Relaxed structures: IrLa on amorphous Al2O3

The learned potential PET-MAD made the oxide and the electrode by melting and quenching. DFT then relaxed the atoms toward forces of 0.1 eV/Å.

A periodic stack of oxide and electrode (Al58Ir24La23O87), relaxed in r2SCAN:
192
Lattice="10.5 0 0 0 10.5 0 0 0 27.3524" pbc="T T T"
O 9.156 2.288 0.062
O 9.361 5.618 0.258
O 1.092 6.571 0.263
O 4.734 10 0.344
Al 1.866 2.823 0.393
O 6.712 6.561 0.43
O 9.091 8.177 0.372
Al 8.871 10.032 0.522
Al 4.935 1.165 0.615
O 3.66 2.406 0.563
O 2.098 9.34 0.967
O 0.397 3.741 1.074
Al 5.364 5.602 1.066
O 1.297 1.298 1.237
O 3.724 6.069 1.384
Al 7.711 7.673 1.358
Al 0.208 5.466 1.543
O 7.447 9.355 1.703
Al 9.59 2.387 1.817
O 9.448 0.552 1.88
O 5.985 1.223 2.029
O 8.084 3.255 2.432
O 6.021 4.834 2.468
Al 0.611 0.614 2.744
Al 2.238 9.184 2.732
O 1.37 5.952 2.83
O 7.56 6.89 2.943
Al 6.738 10.331 2.921
Al 7.851 5 3.017
O 9.592 5.326 3.047
Al 3.054 6.333 3.003
Al 6.676 2.424 3.14
O 0.472 9.321 3.214
O 0.064 2.176 3.432
O 3.231 7.981 3.382
O 2.372 0.304 3.507
O 3.546 4.998 4.05
O 7.368 1.054 4.069
O 5.312 2.959 4.131
O 6.06 9.2 4.134
Al 5.351 4.765 4.152
Al 0.312 5.76 4.238
Al 6.766 7.562 4.367
O 7.249 4.596 4.662
O 5.42 6.488 4.805
Al 0.095 9.035 4.906
Al 0.297 2.639 5.112
O 0.973 4.366 5.207
O 0.297 7.239 5.188
Al 2.51 0.357 5.266
O 9.261 10.045 5.485
Al 2.742 4.65 5.63
O 4.286 0.685 5.654
Al 8.035 0.987 5.735
Al 5.471 9.826 5.75
Al 4.972 2.368 5.777
O 9.14 2.539 5.823
O 7.766 7.592 5.796
O 1.429 1.578 5.899
O 1.641 9.34 5.856
Al 7.797 3.716 6.099
O 2.833 6.343 6.323
Al 4.544 6.913 6.327
O 6.655 2.392 6.388
O 3.886 3.586 6.355
O 4.677 8.601 6.643
O 6.981 10.238 6.574
Al 1.357 7.546 6.72
Al 8.411 9.067 6.963
Al 7.307 6.537 7.185
O 8.088 4.952 7.294
O 5.601 6.184 7.524
O 7.676 7.902 8.233
La 0.72 0.021 8.26
La 10.089 4.289 8.876
La 5.612 8.869 9.283
La 6.126 4.484 9.496
La 2.754 6.832 9.53
La 9.33 7.933 9.958
La 2.797 2.626 10.452
Ir 2.769 9.518 10.772
Ir 0.456 0.162 10.9
La 8.05 1.361 10.851
Ir 8.862 5.038 11.028
Ir 1.184 5.188 11.089
Ir 4.078 5.098 11.378
Ir 6.734 6.633 11.369
Ir 0.079 2.727 11.478
Ir 5.393 2.429 11.572
Ir 5.013 10.417 11.559
Ir 7.117 9.116 11.817
La 0.444 7.392 12.739
La 4.231 7.566 12.848
Ir 9.403 9.749 12.756
La 6.55 4.522 13.312
La 2.09 0.135 13.426
Ir 10.008 4.776 13.416
La 2.38 4.194 13.879
La 9.688 2.147 14.193
La 5.549 0.769 14.391
La 7.678 8.02 14.694
Ir 1.974 8.113 14.962
Ir 10.117 9.571 15.22
Ir 8.521 5.189 15.462
Ir 4.708 8.207 15.651
Ir 2.77 1.796 15.785
Ir 6.985 3.068 15.936
Ir 3.274 5.997 15.946
Ir 4.492 3.547 16.038
Ir 8.295 0.752 16.329
La 0.174 6.613 16.409
Ir 0.612 0.98 16.648
Ir 6.324 9.764 16.796
La 2.86 9.674 17.122
La 5.711 5.952 17.262
La 9.012 3.434 17.834
La 2.293 3.83 18.048
La 5.603 1.597 18.085
La 9.46 10.134 18.52
Ir 0.391 2.219 19.125
O 5.317 4.985 19.705
O 2.427 5.668 19.855
O 10.174 7.223 19.881
O 8.325 4.414 20.054
O 6.713 1.677 20.341
Al 6.88 5.216 20.51
O 7.168 6.982 20.541
Al 1.014 6.391 20.642
Al 3.913 5.318 20.714
O 8.348 9.376 20.657
Al 9.77 3.607 20.898
Al 8.84 7.696 20.908
Al 7.198 0.099 21.063
Al 5.905 7.888 21.496
O 0.379 4.947 21.643
O 4.418 6.86 21.564
O 5.66 9.675 21.597
Al 6.886 2.656 21.848
O 1.68 7.443 21.946
O 3.304 4.251 22.114
O 6.439 4.538 22.154
O 8.683 3.067 22.293
O 7.548 0.869 22.581
O 9.384 7.387 22.608
O 5.288 2.072 22.754
Al 1.62 4.579 22.848
Al 4.978 0.231 22.868
Al 3.182 6.957 22.937
O 6.714 7.445 23.001
O 3.256 0.662 23.207
Al 3.481 2.642 23.181
Al 6.185 5.774 23.429
Al 8.648 1.828 23.524
Al 0.512 7.391 23.461
O 1.73 2.986 23.586
O 3.613 8.486 23.836
O 1.803 6.054 23.86
O 0.837 9.172 23.965
O 4.58 6.133 24.087
Al 8.274 7.465 24.057
Al 2.49 9.84 24.165
O 10.071 1.152 24.288
O 5.641 0.173 24.525
O 8.351 9.239 24.57
Al 5.712 1.949 24.736
O 7.463 2.245 24.769
O 4.241 2.964 24.809
O 7.392 5.921 24.763
Al 0.648 2.509 24.897
Al 9.975 9.934 24.871
O 9.918 7.204 25.047
Al 4.619 7.594 25.07
O 10.209 3.87 25.308
Al 6.853 9.737 25.462
O 6.069 8.231 25.671
O 2.559 10.022 25.916
O 1.509 1.871 26.247
Al 6.9 5.442 26.368
Al 4.178 3.46 26.519
O 3.518 7.446 26.463
O 5.744 2.081 26.622
Al 7.591 2.129 26.588
O 10.301 10.092 26.607
O 7.638 0.245 26.711
O 7.653 3.959 26.708
Al 9.446 3.981 26.842
O 2.608 4.339 26.838
O 5.212 4.885 26.799
Al 10.082 7.045 26.783
Al 1.366 0.247 27.13
Al 2.71 6.048 27.222
Al 3.405 9.089 27.178

A periodic stack of oxide and electrode (Al58Ir24La23O87), relaxed in r2SCAN:
192
Lattice="10.5 0 0 0 10.5 0 0 0 26.7457" pbc="T T T"
Al 5.013 7.768 0.048
O 9.639 0.935 0.229
O 6.948 2.517 0.497
O 2.396 1.995 0.573
O 6.764 7.639 0.677
O 2.038 10.035 0.757
Al 8.016 1.191 0.986
Al 2.006 8.093 1.03
Al 0.136 10.106 1.03
O 0.096 3.406 1.115
O 4.899 3.66 1.236
Al 6.647 4.273 1.229
O 3.891 8.276 1.362
Al 1.265 4.91 1.452
O 2.043 6.543 1.944
O 0.37 8.484 1.867
Al 2.244 0.98 1.971
O 10.205 5.54 2.183
Al 9.521 3.916 2.391
O 6.267 5.734 2.367
O 7.79 3.952 2.544
Al 7.012 7.322 2.461
O 0.628 0.632 2.578
O 8.339 0.811 2.629
Al 3.88 3.406 2.642
O 2.388 4.266 2.655
Al 10.352 7.143 2.902
Al 4.206 8.291 3.092
O 3.473 1.673 3.159
O 8.591 7.436 3.31
O 5.964 8.51 3.297
Al 9.743 1.149 3.562
Al 2.386 5.831 3.651
O 9.855 2.924 3.832
Al 6.576 4.677 3.89
O 4.825 4.072 4.012
O 3.857 6.827 4.052
O 3.544 9.619 4.078
O 0.995 6.839 4.252
Al 4.099 0.854 4.664
O 5.894 0.49 4.824
O 6.624 6.238 4.915
Al 6.201 9.266 4.912
O 7.261 3.376 5.018
O 2.301 4.663 5.047
O 9.115 5.38 5.066
Al 8.342 6.95 5.118
O 9.653 0.451 5.198
Al 9.006 3.704 5.216
Al 4.985 6.64 5.484
O 7.674 8.738 5.62
Al 6.505 1.958 5.732
Al 3.858 3.967 5.67
O 4.753 2.369 5.918
O 4.963 8.39 5.943
Al 3.278 9.136 5.869
Al 0.882 6.989 6.028
O 9.789 7.751 6.021
Al 9.265 9.417 6.062
O 3.322 0.365 6.243
Al 1.232 4.031 6.332
O 10.164 3.034 6.454
O 4.443 5.389 6.536
O 2.059 8.166 6.529
Al 9.506 1.34 6.888
O 7.727 1.592 6.929
O 2.607 3.108 6.894
O 0.827 5.561 7.072
Al 3.678 1.744 7.47
O 9.66 10.192 7.577
Ir 6.956 5.164 8.642
La 9.672 5.186 8.906
La 4.014 5.238 9.019
La 7.133 7.965 8.979
La 7.104 2.096 9.333
La 0.509 9.175 9.459
Ir 4.315 2.255 9.763
La 1.551 2.508 10.234
La 4.251 9.992 10.501
Ir 9.275 7.379 10.896
Ir 9.307 2.537 11.013
Ir 1.484 6.819 10.986
Ir 4.225 7.248 10.968
Ir 8.696 10.341 10.981
La 7.038 5.22 11.459
Ir 10.165 4.963 11.635
Ir 6.796 8.522 11.56
Ir 0.802 0.475 11.771
Ir 5.053 3.006 12.212
Ir 2.367 8.945 12.249
La 2.843 5.117 12.701
La 7.175 1.185 12.955
La 9.705 8.927 13.149
La 3.386 1.312 13.672
La 5.217 8.054 13.692
La 10.396 2.423 13.758
La 5.649 3.948 15.045
La 9.198 5.767 15.147
La 2.049 8.508 15.06
Ir 3.423 5.749 15.339
Ir 2.117 3.522 15.505
Ir 9.084 10.216 15.527
Ir 8.371 2.055 15.718
Ir 3.546 1.487 16.62
Ir 10.335 3.506 16.648
Ir 4.918 7.178 16.592
Ir 10.241 8.189 16.639
Ir 1.154 5.854 16.722
Ir 6.857 5.617 17.045
Ir 4.047 9.467 16.992
La 7.408 8.448 17.314
La 0.62 0.843 17.414
La 6.277 1.376 17.521
Ir 8.037 3.527 17.862
La 3.176 3.956 18.044
La 2.26 7.741 18.494
La 9.502 5.652 18.77
Al 3.575 0.109 19.076
O 7.163 0.236 19.614
O 8.043 8.192 19.732
O 1.931 10.232 19.7
O 4.582 1.52 19.812
O 9.825 0.869 20.037
Al 8.854 2.511 20.003
O 2.22 2.745 20.129
Al 8.578 9.88 20.339
O 4.534 4.296 20.448
O 4.607 9.683 20.494
O 9.938 3.983 20.627
Al 5.798 0.507 20.676
Al 3.846 2.736 20.845
Al 7.351 7.151 20.91
Al 0.662 10.438 20.853
O 5.542 7.037 20.991
Al 1.078 3.579 21.108
O 7.458 5.339 21.142
O 10.111 9.05 21.159
Al 5.662 5.266 21.283
Al 4.564 8.384 21.622
O 8.344 2.555 21.843
O 1.974 4.863 21.92
O 6.005 1.442 22.121
Al 8.624 4.311 22.137
O 8.122 10.208 22.062
O 8.001 7.596 22.452
O 1.122 0.166 22.598
O 3.82 2.849 22.62
O 0.737 2.848 22.708
O 3.118 8.504 22.674
Al 9.218 8.885 22.777
Al 3.468 4.583 22.883
Al 7.75 1.215 22.953
O 5.132 5.194 23.003
O 5.522 8.884 23.03
O 9.892 5.235 23.09
Al 1.657 9.166 23.414
Al 0.935 4.458 23.525
Al 5.093 1.945 23.615
Al 0.469 1.454 23.705
O 0.188 8.255 23.735
Al 6.918 8.133 23.752
O 7.713 4.339 23.856
O 9.318 0.95 24.112
Al 4.113 9.365 24.102
O 4.097 0.635 24.233
O 2.466 5.11 24.245
O 6.638 1.159 24.424
O 8.228 9.068 24.446
Al 6.147 4.899 24.59
Al 9.173 4.881 24.71
O 6.613 6.727 24.718
O 2.488 9.509 24.935
O 5.193 3.346 24.973
O 1.455 1.611 25.147
O 0.054 3.867 25.093
Al 0.013 7.736 25.446
O 5.196 9.024 25.546
Al 8.902 10.372 25.568
Al 5.948 0.138 25.713
O 9.251 6.448 25.656
Al 2.7 5.838 25.827
Al 2.81 0.631 25.912
O 4.304 6.374 26.075
Al 7.561 6.658 26.191
O 1.558 7.224 26.179
O 10.095 9.195 26.262
Al 1.065 2.945 26.408
O 7.052 4.991 26.396
O 4.638 0.967 26.615
Al 5.26 2.604 26.612
O 7.403 10.411 26.645
O 2.022 4.512 26.686

A periodic stack of oxide and electrode (Al58Ir24La23O87), relaxed in r2SCAN:
192
Lattice="10.5 0 0 0 10.5 0 0 0 27.3216" pbc="T T T"
O 8.795 8.04 0.237
O 0.938 0.383 0.293
O 6.292 10.245 0.442
O 8.544 1.475 0.492
O 6.093 7.023 0.493
Al 6.985 8.542 0.524
Al 6.819 5.477 0.739
Al 9.807 6.786 0.916
Al 10.077 1.034 1.196
Al 2.391 1.051 1.371
Al 3.773 5.622 1.392
O 5.317 4.613 1.486
Al 2.295 8.364 1.504
O 8.371 5.923 1.669
Al 7.372 0.494 1.792
O 0.826 7.289 1.839
O 3.421 2.337 2.146
O 6.335 1.808 2.31
O 3.535 7.252 2.309
O 7.285 9.132 2.281
O 2.553 9.955 2.305
O 0.856 1.643 2.434
Al 5.111 2.983 2.427
O 2.527 4.804 2.449
O 9.132 0.409 2.596
Al 1.4 6.026 3.044
Al 8.589 5.514 3.306
O 10.358 5.266 3.415
Al 2.732 3.189 3.577
Al 10.345 0.856 3.743
O 8.263 3.9 3.945
Al 7.257 8.562 3.923
O 4.475 3.67 4.008
Al 2.494 10.308 4.047
O 8.236 6.973 4.236
Al 3.909 7.416 4.157
O 5.705 7.816 4.382
O 2.89 1.453 4.54
O 2.086 6.836 4.457
Al 10.217 3.906 4.581
O 0.775 10.069 4.603
O 1.528 3.854 4.828
O 3.463 9.087 4.836
O 10.097 2.122 4.904
O 7.657 9.796 5.093
O 4.403 6.137 5.547
Al 4.731 4.385 5.609
Al 7.808 3.64 5.657
Al 8.774 6.59 5.904
O 5.571 1.364 5.97
Al 3.875 1.589 6.03
O 9.258 4.818 5.967
O 10.237 7.572 6.042
Al 1.416 6.865 6.085
Al 5.755 7.22 6.094
Al 7.04 0.462 6.219
Al 0.347 9.276 6.194
O 6.316 4.2 6.271
O 8.14 2.052 6.51
O 3.562 3.317 6.535
Al 1.837 3.831 6.632
Al 3.45 9.246 6.643
Al 9.93 1.707 6.65
O 7.327 6.921 6.811
O 1.872 8.439 6.846
O 10.106 0.029 7.121
O 3.199 0.391 7.125
O 1.652 5.511 7.127
O 4.959 8.466 7.083
O 0.615 2.789 7.365
O 6.895 10.423 7.906
La 6.257 2.584 8.524
Al 5.739 9.21 8.609
La 7.518 6.472 9.294
La 1.976 6.489 9.451
La 9.085 10.025 9.564
La 2.8 0.53 9.789
La 10.345 3.293 9.822
Ir 5.086 4.976 10.136
Ir 8.008 1.814 10.86
Ir 9.524 7.452 10.942
Ir 5.26 2.274 11.046
Ir 0.425 1.261 11.505
La 4.763 7.18 11.484
Ir 0.513 5.483 11.575
La 6.002 10.104 11.576
La 2.867 3.637 11.691
La 7.621 4.444 12.098
Ir 7.447 7.719 12.39
Ir 3.244 0.44 12.53
La 0.93 9.139 12.494
Ir 10.384 3.71 13.464
La 8.772 0.881 13.616
La 5.309 1.976 14.008
La 1.88 5.71 14.391
Ir 6.729 9.014 14.461
Ir 7.846 3.574 14.627
La 9.086 7.124 14.721
La 1.59 1.897 14.786
La 5.552 5.828 14.846
La 3.805 9.279 15.039
Ir 0.148 9.893 15.737
Ir 9.997 4.391 15.994
Ir 6.108 0.248 16.39
Ir 5.869 3.129 16.476
Ir 8.399 9.516 16.561
Ir 3.451 3.98 16.658
Ir 7.676 5.441 16.767
Ir 3.834 6.824 16.777
Ir 6.455 7.713 16.803
Ir 1.582 8.094 16.802
Ir 3.913 1.43 16.904
La 8.376 2.112 17.114
Ir 1.503 5.509 17.082
Ir 1.787 10.477 17.762
La 9.635 6.884 18.252
La 1.36 2.696 18.354
Al 9.909 10.139 18.516
La 4.556 9.489 18.584
La 5.465 4.986 18.768
O 9.4 1.249 19.237
O 10.264 8.924 20.024
O 2.785 8.433 20.108
Al 1.497 9.596 20.209
Al 8.613 1.964 20.594
O 7.314 3.229 20.564
O 6.992 5.773 20.606
O 9.586 6.216 20.578
O 1.977 2.357 20.713
O 5.14 0.662 20.769
O 3.984 5.806 20.751
O 5.462 8.344 20.894
Al 3.506 1.495 21.047
O 9.727 3.33 21.042
Al 8.447 4.802 20.993
Al 3.812 7.509 21.047
O 4.403 3.108 21.144
Al 9.644 7.862 21.319
O 7.528 0.839 21.39
Al 6.073 2.176 21.361
Al 6.72 7.226 21.441
O 7.96 8.463 21.625
Al 6.468 9.904 21.58
Al 0.806 3.052 21.757
Al 3.423 4.519 21.787
O 1.321 9.714 22.111
O 1.525 4.64 22.172
O 0.25 7.319 22.711
O 3.324 7.491 22.741
O 3.316 0.932 22.765
O 8.767 5.22 22.764
Al 0.093 5.561 22.974
O 5.881 2.19 23.134
O 6.245 6.825 23.137
O 0.639 2.082 23.204
O 5.799 9.862 23.213
Al 1.728 8.176 23.344
Al 1.713 0.444 23.408
O 4.192 4.818 23.411
Al 4.526 6.547 23.682
Al 4.799 0.888 23.81
Al 7.508 5.782 23.91
Al 5.306 3.518 24.19
O 2.094 9.468 24.493
O 6.581 4.559 24.625
O 0.209 4.769 24.587
O 4.085 2.406 24.812
Al 5.751 9.017 24.794
Al 0.441 2.816 24.876
O 1.984 6.758 24.911
O 8.606 6.446 25.149
O 4.614 7.61 25.116
O 1.459 1.176 25.236
O 4.862 10.434 25.355
O 10.206 9.148 25.524
O 9.35 3.026 25.668
O 7.176 8.736 25.72
Al 8.829 8.174 25.775
Al 2.819 2.141 25.933
Al 9.247 4.89 25.926
O 1.778 3.557 26.014
Al 1.499 5.352 25.974
Al 1.19 9.9 26.043
Al 3.123 7.461 26.069
O 6.281 2.172 26.31
Al 7.881 2.656 26.671
Al 5.302 0.834 26.806
O 7.832 4.426 27.04
O 10.494 5.672 27.008
O 3.003 5.967 27.118
O 2.372 8.698 27.088
O 3.53 1.21 27.252

A periodic stack of oxide and electrode (Al58Ir24La23O87), relaxed in r2SCAN:
192
Lattice="10.5 0 0 0 10.5 0 0 0 27.4646" pbc="T T T"
O 9.328 5.581 0.072
O 8.345 2.913 0.196
O 8.609 0.264 0.292
Al 5.226 5.065 0.465
Al 8.039 6.874 0.601
O 5.696 3.316 0.651
O 6.269 6.405 0.726
O 3.494 5.15 0.889
O 4.083 8.41 1.106
O 4.812 0.717 1.166
O 1.061 6.231 1.34
Al 2.458 7.504 1.302
Al 3.214 10.084 1.34
Al 0.995 1.944 1.488
O 7.42 8.444 1.509
Al 7.241 3.063 1.609
Al 5.711 7.951 1.833
O 1.791 3.374 1.948
Al 8.849 0.545 1.985
O 2.381 0.99 2.111
O 1.817 9.021 2.054
O 8.818 6.615 2.241
O 7.296 1.409 2.395
Al 2.408 4.979 2.432
O 9.655 9.591 2.475
O 10.088 1.731 2.574
Al 5.686 0.687 2.691
O 7.189 4.319 2.736
Al 10.438 6.201 2.776
O 2.996 6.694 2.882
Al 8.583 8.276 2.888
O 5.655 9.469 3.039
Al 2.942 2.327 3.233
O 3.596 4.008 3.448
O 5.688 6.818 3.396
Al 0.724 9.205 3.53
O 0.931 5.101 3.719
O 4.607 1.614 3.756
O 10.289 7.654 3.88
Al 6.947 5.512 3.962
Al 0.064 1.679 4.335
Al 4.049 6.991 4.251
O 7.89 8.476 4.55
O 1.787 2.021 4.581
Al 6.234 9.105 4.681
O 10.452 10.448 4.673
O 1.958 8.732 4.933
Al 4.17 4.325 5.043
O 8.312 5.914 5.002
O 6.427 0.307 5.245
O 5.823 4.841 5.237
O 4.674 8.363 5.3
Al 1.373 5.149 5.424
O 3.161 5.759 5.409
Al 9.234 7.335 5.398
Al 5.019 1.553 5.524
O 9.256 2.32 5.465
Al 7.734 1.36 6.012
Al 3.308 9.286 5.99
O 3.881 2.948 6.064
O 3.711 0.47 6.19
O 0.412 6.394 6.202
O 6.434 2.485 6.368
Al 1.201 7.95 6.426
Al 10.044 10.363 6.422
O 1.205 3.746 6.479
Al 2.355 1.891 6.57
O 10.042 8.602 6.604
Al 6.532 4.293 6.839
O 0.639 1.19 6.868
Al 10.278 2.786 7.007
O 8.537 0.352 7.167
O 2.515 8.565 7.401
O 9.584 3.455 8.446
La 3.353 4.265 8.512
La 4.772 0.426 8.938
La 9.73 5.969 8.877
Ir 2.432 1.559 9.238
La 7.362 3.314 9.949
La 8.668 9.812 9.866
La 2.158 8.68 10
Ir 1.608 5.937 10.435
La 0.541 3.126 10.497
La 5.376 6.437 10.614
Ir 4.307 2.973 10.73
Ir 9.872 7.47 11.199
Ir 0.603 0.539 11.334
Ir 4.768 9.088 11.314
Ir 5.926 0.957 11.366
Ir 8.12 5.371 11.594
Ir 8.464 1.105 11.84
Ir 7.346 8.101 11.763
Ir 3.077 4.636 12
La 2.788 1.148 12.893
La 5.94 3.457 13.209
La 0.352 5.78 13.373
La 3.475 7.705 13.604
La 9.949 9.397 13.634
La 9.327 2.519 13.999
La 6.254 10.112 14.038
La 7.504 6.627 14.192
Ir 2.907 4.47 14.427
Ir 1.072 3.234 15.523
Ir 4.922 5.233 15.615
Ir 1.492 8.647 15.555
Ir 3.709 10.188 15.569
Ir 9.759 7.074 15.905
Ir 5.229 7.708 15.894
Ir 7.101 3.979 15.983
Ir 1.467 0.777 16.082
Ir 6.634 1.278 16.34
Ir 7.975 9.448 16.273
Ir 9.598 4.562 16.359
La 4.056 2.557 16.473
Ir 9.311 1.328 16.559
La 2.213 6.376 16.883
La 7.244 6.736 17.58
La 5.175 9.809 17.823
La 10.207 9.301 18.001
La 0.973 2.344 18.419
La 7.752 2.892 18.466
Al 9.986 5.361 18.551
O 0.489 6.763 18.991
O 8.421 5.451 19.506
O 0.545 0.454 20.237
O 3.408 0.586 20.472
Al 0.565 7.146 20.719
O 8.538 2.108 20.883
O 2.055 8.342 20.927
O 9.803 8.421 20.892
Al 1.97 10.127 20.901
O 0.765 2.979 21.124
O 5.618 2.695 21.244
Al 8.238 5.737 21.23
Al 10.18 1.629 21.278
O 1.925 5.914 21.371
Al 4.064 1.837 21.474
O 7.265 7.238 21.599
O 9.925 5.978 21.827
Al 7.289 2.76 21.877
O 3.362 3.457 21.908
Al 1.705 4.217 21.892
O 7.141 4.527 21.946
Al 5.03 4.269 22.122
Al 2.96 7.187 22.098
Al 8.601 8.382 22.148
O 4.568 5.988 22.169
O 4.399 8.417 22.409
Al 5.785 7.241 22.604
O 7.745 9.75 22.746
O 2.149 10.384 22.704
O 10.021 0.981 22.984
O 4.555 1.005 23.073
Al 3.821 9.888 23.186
O 7.228 1.912 23.466
O 0.984 4.578 23.507
Al 0.156 6.318 23.536
Al 8.375 0.541 23.65
O 9.163 7.551 23.649
O 1.753 7.402 23.699
Al 1.007 0.588 23.839
O 5.356 3.778 23.886
Al 5.573 2.002 24.163
O 6.39 6.731 24.203
O 1.553 2.03 24.767
O 3.689 9.232 24.835
Al 5.883 5.164 24.92
Al 0.732 3.637 24.952
Al 8.298 6.79 25.018
O 10.062 5.986 25.236
Al 2.018 8.451 25.208
O 1.178 10.066 25.258
O 8.589 0.36 25.393
O 9.663 3.073 25.572
O 7.507 5.104 25.631
O 5.188 1.316 25.765
Al 4.635 10.018 26.123
O 4.652 4.95 26.192
Al 1.923 1.081 26.296
O 1.439 4.616 26.314
Al 8.748 4.261 26.532
O 8.332 7.847 26.498
O 6.155 9.421 26.496
Al 7.85 9.601 26.615
Al 9.25 1.565 26.654
O 1.74 7.495 26.724
Al 3.051 4.306 26.842
O 3.126 2.545 26.933
Al 0.496 6.114 26.88
O 3.093 10.422 27.024
O 0.504 1.475 27.33
Al 4.74 1.98 27.39

A periodic stack of oxide and electrode (Al58Ir24La23O87), relaxed in r2SCAN:
192
Lattice="10.5 0 0 0 10.5 0 0 0 26.4113" pbc="T T T"
O 7.813 8.59 0.181
Al 10.239 3.483 0.427
O 7.234 6.046 0.764
Al 0.315 6.597 0.847
O 9.363 2.015 1.071
O 2.019 6.534 1.1
O 1.553 3.373 1.175
O 4.684 1.774 1.274
Al 7.545 1.89 1.3
O 6.78 3.528 1.266
O 4.243 4.691 1.292
O 10.117 5.052 1.407
O 2.68 9.534 1.401
O 6.91 0.244 1.498
Al 10.139 0.478 1.621
Al 5.164 10.425 1.567
Al 7.507 9.108 1.891
Al 5.169 3.31 1.988
O 0.235 8.03 1.95
O 5.753 8.635 2.037
Al 3.048 5.636 2.196
O 1.123 1.079 2.271
Al 2.02 8.183 2.326
Al 7.267 6.053 2.556
O 9.049 9.956 2.747
O 8.06 7.625 2.848
Al 1.625 2.868 2.894
Al 2.587 0.266 2.963
O 3.366 7.219 2.996
O 7.788 1.992 3.124
Al 9.86 4.787 3.155
O 4.38 10.477 3.179
O 8.137 4.73 3.351
Al 5.008 7.701 3.355
Al 9.683 8.052 3.391
O 2.456 4.617 3.523
O 5.766 6.095 3.468
O 0.098 3.306 3.731
O 5.565 3.446 3.678
O 2.739 1.883 3.841
O 10.295 6.311 3.825
O 1.784 9.384 3.801
Al 8.382 0.768 4.269
Al 7.39 3.341 4.274
Al 5.206 4.774 4.842
Al 5.184 10.31 4.758
O 10.134 0.578 4.876
O 5.184 8.531 4.899
O 6.868 0.239 5.027
O 10.148 8.348 5.131
Al 10.353 2.316 5.274
Al 2.645 5.078 5.316
Al 0.772 9.729 5.255
O 8.573 2.443 5.409
O 4.128 6.095 5.502
Al 2.996 2.123 5.595
Al 10.354 6.587 5.575
O 6.69 4.333 5.689
O 3.986 0.597 5.828
O 3.781 3.722 5.783
O 1.348 2.578 6.101
O 1.318 5.812 6.133
Al 4.94 7.476 6.344
O 9.12 5.783 6.443
O 1.643 9.898 6.744
Al 7.514 5.259 7.026
O 6.374 6.728 7.024
O 4.057 8.502 7.431
Al 3.368 10.191 7.365
La 7.023 1.351 7.47
La 0.194 4.863 8.35
La 4.702 3.862 8.473
La 0.373 9.541 8.93
Ir 4.638 0.904 9.146
La 7.275 7.494 9.224
Ir 8.257 10.28 9.16
Ir 7.782 4.606 9.393
La 3.699 8.173 9.985
Ir 2.946 4.877 10.153
Ir 9.737 6.413 10.321
Ir 6.145 9.95 10.597
La 2.686 1.886 10.677
La 8.631 2.09 10.663
Ir 1.217 7.823 11.153
Ir 0.925 10.151 11.912
Ir 8.377 4.948 11.956
La 5.435 5.098 12.087
La 0.978 4.982 12.395
Ir 5.81 8.073 12.356
La 8.861 8.101 12.499
Ir 0.489 1.886 12.888
La 6.272 0.501 13.354
Ir 8.738 2.914 13.361
La 3.002 8.333 13.754
La 2.997 2.004 14.571
Ir 5.002 6.71 14.643
Ir 6.906 8.593 14.699
Ir 5.04 4.126 14.95
Ir 2.586 5.5 14.933
La 7.701 5.674 14.996
Ir 0.1 6.563 15.033
La 10.452 10.149 15.01
Ir 7.058 2.573 15.139
La 10.482 3.534 15.615
Ir 7.639 0.279 16.218
Ir 2.483 10.018 16.34
Ir 8.698 8.269 16.563
Ir 4.974 1.551 16.809
La 5.444 9.09 17.136
Ir 1.594 1.898 17.245
La 3.676 4.252 17.305
La 1.335 7.339 17.305
Ir 9.451 5.673 17.514
La 7.332 3.142 17.909
Al 0.676 3.865 18.53
La 9.546 10.456 18.559
O 2.002 5.084 18.881
Al 8.501 7.522 18.881
La 3.315 0.826 19.08
O 8.487 1.961 19.731
O 4.459 8.737 19.745
Al 9.116 5.001 19.786
O 6.851 7.32 19.84
O 7.001 10.147 19.79
O 9.806 8.366 19.96
O 7.422 4.57 20.149
O 10.409 3.678 20.247
O 4.496 5.532 20.24
Al 2.761 5.684 20.291
Al 6.217 5.769 20.507
O 2.109 7.331 20.494
O 0.595 0.876 20.633
Al 6.136 8.867 20.563
Al 7.277 1.09 20.71
Al 9.823 2.04 21.023
Al 0.368 7.463 21.023
O 10.001 5.924 21.106
Al 3.559 8.359 21.27
O 5.875 1.793 21.397
O 3.014 1.712 21.705
O 8.668 0.725 21.841
O 2.116 4.891 21.822
O 2.332 9.471 21.942
Al 1.682 0.656 21.961
Al 0.328 4.556 21.957
O 5.035 9.335 22.014
O 7.508 8.518 22.066
Al 4.526 2.111 22.414
O 6.402 5.859 22.371
O 10.333 2.922 22.54
O 3.76 7.051 22.686
Al 8.418 9.819 22.841
O 4.658 3.877 22.855
Al 3.453 5.247 22.908
O 0.528 7.613 22.864
Al 6.83 7.369 23.163
Al 6.321 4.354 23.347
Al 1.525 8.963 23.435
O 7.648 3.222 23.467
O 0.964 0.169 23.578
O 10.102 5.141 23.609
Al 5.479 9.983 23.58
O 7.115 0.042 23.813
O 4.748 1.113 23.942
Al 9.744 6.844 24.029
Al 9.524 3.431 24.088
O 9.336 8.942 24.06
Al 7.565 1.648 24.344
O 5.675 8.268 24.278
O 7.854 6.796 24.489
Al 3.995 7.351 24.539
O 9.268 1.581 24.562
O 3.289 5.604 24.632
O 2.715 8.688 24.805
Al 0.347 0.986 25.051
O 6.047 4.644 25.104
O 0.662 2.911 25.312
O 3.847 3.135 25.618
O 8.902 4.025 25.748
O 10.246 7.266 25.743
O 2.084 0.924 25.824
Al 4.935 1.629 25.769
O 6.713 1.873 25.845
Al 9.349 8.852 25.788
Al 4.415 4.96 25.873
Al 6.686 7.299 25.939
O 4.926 6.794 26.019
Al 2.248 2.664 26.119
Al 2.937 9.915 26.126
O 4.648 10.323 26.197
Al 7.333 4.492 26.314
O 10.262 10.238 26.383
